Relaxed point defects in Rb2Cr2O7 (C2/c)

Each is one defect in a periodic cell, named by the atoms that it adds and removes. Nearby atoms may have rearranged, and its site needn't be the most stable one. Unless it was free, the lattice is the bulk crystal's, which may come from another functional.

F in place of one O atom (Cr12FO41Rb12, charge +1), relaxed in r2SCAN:
66
Lattice="-6.4181 3.8027 -7.7358 0.2436 -7.6053 -7.7085 -6.9052 -3.8027 7.6812" pbc="T T T"
O -5.569 -5.308 -11.649
O -6.994 -2.243 -11.601
Rb -8.266 -4.935 -10.486
Cr -7.651 -1.276 -10.5
F -4.146 -2.208 -9.876
O -6.269 -0.417 -9.639
O -1.76 -5.95 -9.374
O -8.417 -2.173 -9.415
Rb -4.442 -5.076 -8.977
Cr -5.057 -1.214 -8.78
O -7.15 2.208 -7.857
O -7.143 -5.287 -7.811
O -5.685 -2.186 -7.703
O -8.757 0.138 -7.374
O -8.755 -7.364 -7.348
O -2.247 -3.535 -7.32
Cr -7.755 -6.285 -6.695
Cr -7.78 1.242 -6.725
Rb -1.7 -6.505 -6.558
Rb -8.493 -2.695 -6.52
O -4.341 -5.404 -6.098
O -6.451 -7.139 -5.861
O -6.469 0.402 -5.875
O -8.579 2.145 -5.657
O -8.555 -5.398 -5.609
Rb -11.143 -6.574 -5.135
Cr -5.117 -6.327 -5.025
Rb -4.597 -2.743 -4.967
Cr -5.183 1.264 -5.014
O -4.11 -7.423 -4.417
O -11.02 -3.741 -4.304
O -4.233 0.188 -4.293
O -5.697 -5.362 -3.862
O -7.315 -2.283 -3.892
O -8.915 -7.753 -3.394
O -2.218 -4.005 -3.417
O -8.908 -0.215 -3.367
Cr -7.89 -8.822 -2.758
Rb -8.365 -4.924 -2.801
Cr -7.92 -1.319 -2.742
Rb -1.916 -1.011 -2.723
O -4.491 -9.698 -2.185
O -4.484 -2.246 -2.156
O -6.597 -7.96 -1.912
O -6.597 -0.505 -1.894
O -8.73 -2.246 -1.694
Rb -11.319 -0.976 -1.233
Cr -5.281 -8.816 -1.091
Rb -4.731 -4.935 -1.107
Cr -5.266 -1.339 -1.076
O -4.263 -0.244 -0.454
O -4.278 -7.748 -0.426
O -11.009 -3.971 -0.41
O -7.49 -5.306 -0.077
O -5.886 -9.822 0.021
O -5.856 -2.319 0.064
Cr -8.14 -6.283 1.034
Rb -8.546 -2.624 1.167
O -11.246 -1.688 1.584
O -4.69 -5.484 1.767
O -6.862 -7.162 1.891
O -8.931 -5.369 2.103
Rb -4.786 -2.74 2.714
Cr -5.54 -6.4 2.788
O -7.504 -2.175 3.815
O -6.149 -5.442 3.937

F in place of one O atom (Cr12FO41Rb12, atomic moments summing to 0.9 μB), loosely relaxed in r2SCAN:
66
Lattice="-6.4181 3.8027 -7.7358 0.2436 -7.6053 -7.7085 -6.9052 -3.8027 7.6812" pbc="T T T"
O -5.572 -5.342 -11.573
O -7.025 -2.293 -11.626
Rb -8.28 -4.861 -10.477
Cr -7.627 -1.286 -10.505
F -4.211 -2.204 -9.929
O -6.333 -0.479 -9.649
O -1.777 -5.997 -9.397
O -8.466 -2.174 -9.442
Rb -4.436 -4.931 -8.924
Cr -5.044 -1.24 -8.66
O -10.708 -3.99 -8.152
O -7.191 -5.341 -7.829
O -7.185 2.274 -7.809
O -5.661 -2.305 -7.62
O -8.806 -7.404 -7.343
O -2.173 -3.567 -7.315
Cr -7.812 -6.315 -6.7
Cr -7.805 1.292 -6.685
Rb -8.392 -2.689 -6.603
Rb -1.726 -6.478 -6.542
O -4.392 -5.421 -6.077
O -6.505 -7.158 -5.857
O -6.492 0.448 -5.848
O -8.605 -5.409 -5.625
O -8.599 2.193 -5.609
Rb -11.228 -6.532 -5.04
Cr -5.182 -6.341 -5.012
Rb -4.544 -2.749 -4.976
Cr -5.189 1.271 -4.976
O -4.184 -7.44 -4.397
O -10.91 -3.661 -4.359
O -4.227 0.177 -4.298
O -5.778 -5.378 -3.858
O -7.294 -2.242 -3.918
O -8.895 -7.784 -3.401
O -2.177 -3.986 -3.439
O -8.892 -0.177 -3.39
Cr -7.89 -8.871 -2.771
Rb -8.507 -4.898 -2.786
Cr -7.9 -1.28 -2.769
Rb -1.862 -1.104 -2.722
O -4.476 -9.765 -2.159
O -4.483 -2.215 -2.15
O -6.589 -8.035 -1.911
O -6.584 -0.468 -1.909
O -8.7 -2.207 -1.718
Rb -4.682 -4.927 -1.173
Rb -11.344 -1.086 -1.212
Cr -5.276 -8.878 -1.075
Cr -5.264 -1.3 -1.075
O -4.264 -0.204 -0.453
O -10.927 -3.933 -0.436
O -7.447 -5.317 -0.105
O -5.888 -9.873 0.041
O -5.868 -2.269 0.068
O -2.379 -3.599 0.407
Cr -8.074 -6.295 1.019
Rb -8.607 -2.664 1.13
O -4.622 -5.45 1.678
O -11.262 -1.638 1.651
O -6.772 -7.149 1.858
O -8.862 -5.387 2.094
Cr -5.453 -6.35 2.728
Rb -4.784 -2.747 2.713
O -7.507 -2.22 3.794
O -6.055 -5.366 3.86
